Relaxed crystal structures

Fe8Al3 (R-3m), relaxed in r2SCAN:
{"group": "R-3m", "cell": {"a": 4.097, "c": 55.316}, "sites": [["Fe", "3a", 0, 0, 0], ["Fe", "3b", 0, 0, 0.5], ["Fe", "6c", 0, 0, 0.0455], ["Fe", "6c", 0, 0, 0.091], ["Al", "6c", 0, 0, 0.1364], ["Fe", "6c", 0, 0, 0.1818], ["Fe", "6c", 0, 0, 0.2272], ["Fe", "6c", 0, 0, 0.2721], ["Al", "6c", 0, 0, 0.3171], ["Fe", "6c", 0, 0, 0.3635], ["Al", "6c", 0, 0, 0.4093], ["Fe", "6c", 0, 0, 0.4547]]}

Lu5Co2B6 (R-3m), relaxed in r2SCAN:
{"group": "R-3m", "cell": {"a": 5.327, "c": 22.323}, "sites": [["Lu", "3a", 0, 0, 0], ["Lu", "6c", 0, 0, 0.2525], ["Lu", "6c", 0, 0, 0.4152], ["Co", "6c", 0, 0, 0.1185], ["B", "18g", 0.331, 0, 0.5]]}

HoNiO3 (Pnma), relaxed in r2SCAN:
{"group": "Pnma", "cell": {"a": 5.506, "b": 7.341, "c": 5.127}, "sites": [["Ho", "4c", 0.077, 0.25, 0.4789], ["Ni", "4a", 0, 0, 0], ["O", "4c", 0.4714, 0.25, 0.6021], ["O", "8d", 0.1949, 0.5508, 0.6945]]}
